Relaxed structures: Fm-3m Pt(100) on I-4 Hg2GeSe4(001)

8 cells of Pt(100) on 2 of Hg2GeSe4(001), with [011] along [010]; the film is strained by +2.9% and +2.9% in the plane and −5.0% along its normal. The learned potential PET-MAD placed the film on the substrate, for up to three pairs of terminations. DFT then relaxed up to 6 Å on each side of the interface, with the rest of the substrate held and the rest of the film rigid, and the same atoms of each slab alone.

The interface (8 Ge, 16 Hg, 48 Pt and 32 Se atoms), relaxed in r2SCAN+rVV10:
104
Lattice="0 5.7278 0 -11.4556 0 0 0 0 44.8" pbc="T T F"
Hg -2.869 0 6.538
Se -10.265 1.366 6.663
Se -6.923 4.375 6.659
Se -4.727 1.613 6.788
Se -1.006 4.122 6.791
Hg -8.589 2.868 8.021
Ge -11.277 0.021 8.227
Ge -5.908 5.713 8.225
Hg -2.868 2.866 8.529
Se -1.426 1.017 9.745
Se -7.272 1.161 9.747
Se -9.914 4.573 9.745
Se -4.305 4.714 9.743
Hg -5.728 2.864 11.079
Hg 0 2.864 11.079
Se -9.679 1.368 12.418
Se -3.952 1.368 12.418
Se -7.504 4.359 12.418
Se -1.776 4.359 12.418
Hg -5.728 0 13.912
Hg 0 0 13.912
Ge -8.592 2.864 13.912
Ge -2.864 2.864 13.912
Se -7.096 1.776 15.405
Se -1.368 1.776 15.405
Se -10.087 3.952 15.405
Se -4.359 3.952 15.405
Hg -8.592 0 16.745
Hg -2.864 0 16.745
Se -10.368 1.496 18.084
Se -4.64 1.496 18.084
Se -6.815 4.232 18.084
Se -1.088 4.232 18.084
Ge -5.728 0 19.578
Ge 0 0 19.578
Hg -8.592 2.864 19.578
Hg -2.864 2.864 19.578
Se -7.223 1.088 21.071
Se -1.496 1.088 21.071
Se -9.96 4.64 21.071
Se -4.232 4.64 21.071
Hg -5.67 2.786 22.366
Hg -0.101 2.941 22.363
Se -7.4 4.378 23.604
Se -3.854 1.463 23.792
Se -9.688 1.571 23.807
Se -1.681 4.362 23.95
Hg -5.503 5.562 24.988
Ge -8.779 3.335 25.305
Hg -0.041 0.607 25.351
Ge -2.718 2.806 25.476
Se -7.149 1.827 26.439
Se -4.642 3.635 26.885
Hg -8.896 5.62 26.872
Se -2.092 0.658 26.954
Se -11.451 3.368 27.56
Pt -7.311 2.038 28.838
Pt -4.52 2.006 28.849
Pt -4.492 4.989 28.845
Pt -1.617 2.045 28.882
Pt -1.632 4.843 28.896
Pt -10.066 1.909 28.953
Pt -10.175 4.824 29.049
Pt -7.256 4.853 29.022
Pt -8.745 0.557 30.839
Pt -5.832 0.584 30.831
Pt -3.011 0.591 30.756
Pt -3.046 3.439 30.84
Pt -0.17 0.565 30.875
Pt -8.681 3.385 30.887
Pt -5.852 3.418 30.852
Pt -0.203 3.397 30.886
Pt -10.161 1.986 32.725
Pt -7.283 1.978 32.745
Pt -4.429 1.989 32.717
Pt -1.598 1.985 32.739
Pt -10.168 4.842 32.732
Pt -7.283 4.862 32.72
Pt -4.427 4.874 32.733
Pt -1.598 4.864 32.717
Pt -8.732 0.559 34.576
Pt -5.868 0.559 34.576
Pt -3.004 0.559 34.576
Pt -0.14 0.559 34.576
Pt -8.732 3.423 34.576
Pt -5.868 3.423 34.576
Pt -3.004 3.423 34.576
Pt -0.14 3.423 34.576
Pt -10.161 1.991 36.442
Pt -7.297 1.991 36.442
Pt -4.433 1.991 36.442
Pt -1.569 1.991 36.442
Pt -10.161 4.855 36.442
Pt -7.297 4.855 36.442
Pt -4.433 4.855 36.442
Pt -1.569 4.855 36.442
Pt -8.727 0.561 38.261
Pt -5.864 0.561 38.261
Pt -3 0.561 38.261
Pt -0.136 0.561 38.261
Pt -8.727 3.425 38.261
Pt -5.864 3.425 38.261
Pt -3 3.425 38.261
Pt -0.136 3.425 38.261

The slab of I-4 Hg2GeSe4(001) alone (8 Ge, 16 Hg and 32 Se atoms), relaxed in r2SCAN+rVV10:
56
Lattice="0 5.7278 0 -11.4556 0 0 0 0 33.6" pbc="T T F"
Hg -2.869 0 6.614
Se -10.265 1.366 6.739
Se -6.923 4.375 6.734
Se -4.727 1.613 6.863
Se -1.006 4.122 6.866
Hg -8.589 2.868 8.097
Ge -11.277 0.021 8.303
Ge -5.908 5.713 8.3
Hg -2.868 2.866 8.605
Se -1.426 1.017 9.82
Se -7.272 1.161 9.823
Se -9.914 4.573 9.821
Se -4.305 4.714 9.819
Hg -5.728 2.864 11.155
Hg 0 2.864 11.155
Se -9.679 1.368 12.494
Se -3.952 1.368 12.494
Se -7.504 4.359 12.494
Se -1.776 4.359 12.494
Hg -5.728 0 13.988
Hg 0 0 13.988
Ge -8.592 2.864 13.988
Ge -2.864 2.864 13.988
Se -7.096 1.776 15.481
Se -1.368 1.776 15.481
Se -10.087 3.952 15.481
Se -4.359 3.952 15.481
Hg -8.592 0 16.82
Hg -2.864 0 16.82
Se -10.368 1.496 18.16
Se -4.64 1.496 18.16
Se -6.815 4.232 18.16
Se -1.088 4.232 18.16
Ge -5.728 0 19.653
Ge 0 0 19.653
Hg -8.592 2.864 19.653
Hg -2.864 2.864 19.653
Se -7.223 1.088 21.147
Se -1.496 1.088 21.147
Se -9.96 4.64 21.147
Se -4.232 4.64 21.147
Hg -11.443 2.857 22.471
Hg -5.738 2.868 22.471
Se -9.703 1.321 23.828
Se -3.915 1.446 23.784
Se -1.812 4.28 23.783
Se -7.48 4.405 23.825
Hg -0.343 0.154 25.231
Ge -8.592 2.864 25.233
Hg -5.392 5.574 25.23
Ge -2.865 2.864 25.438
Se -6.988 1.866 26.744
Se -10.195 3.864 26.744
Se -1.479 1.712 26.913
Se -4.248 4.02 26.913
Hg -8.592 0.001 27

The strained slab of Fm-3m Pt(100) alone (48 Pt atoms), relaxed in r2SCAN+rVV10:
48
Lattice="0 5.7278 0 -11.4556 0 0 0 0 22.4" pbc="T T F"
Pt -10.139 1.999 6.597
Pt -7.274 1.998 6.597
Pt -4.412 1.998 6.597
Pt -1.548 1.998 6.597
Pt -10.138 4.862 6.597
Pt -7.274 4.863 6.597
Pt -4.412 4.862 6.597
Pt -1.549 4.862 6.597
Pt -8.707 0.566 8.425
Pt -5.844 0.566 8.426
Pt -2.98 0.566 8.425
Pt -0.116 0.566 8.424
Pt -8.707 3.43 8.425
Pt -5.844 3.43 8.426
Pt -2.98 3.43 8.425
Pt -0.116 3.43 8.424
Pt -10.141 1.998 10.277
Pt -7.277 1.998 10.277
Pt -4.413 1.998 10.278
Pt -1.549 1.998 10.277
Pt -10.141 4.862 10.277
Pt -7.277 4.862 10.278
Pt -4.413 4.862 10.278
Pt -1.549 4.862 10.277
Pt -8.709 0.566 12.133
Pt -5.845 0.566 12.133
Pt -2.981 0.566 12.133
Pt -0.117 0.566 12.133
Pt -8.709 3.429 12.133
Pt -5.845 3.429 12.133
Pt -2.981 3.429 12.133
Pt -0.117 3.429 12.133
Pt -10.139 1.997 14
Pt -7.275 1.997 14
Pt -4.411 1.997 14
Pt -1.547 1.997 14
Pt -10.139 4.861 14
Pt -7.275 4.861 14
Pt -4.411 4.861 14
Pt -1.547 4.861 14
Pt -8.705 0.567 15.819
Pt -5.841 0.567 15.819
Pt -2.977 0.567 15.819
Pt -0.113 0.567 15.819
Pt -8.705 3.431 15.819
Pt -5.841 3.431 15.819
Pt -2.977 3.431 15.819
Pt -0.113 3.431 15.819
